Relaxed crystal structures

CoPt5Ge (P4/mmm), relaxed in PBE:
{"group": "P4/mmm", "cell": {"a": 3.916, "c": 7.21}, "sites": [["Co", "1c", 0.5, 0.5, 0], ["Ge", "1b", 0, 0, 0.5], ["Pt", "1a", 0, 0, 0], ["Pt", "4i", 0, 0.5, 0.2713]]}
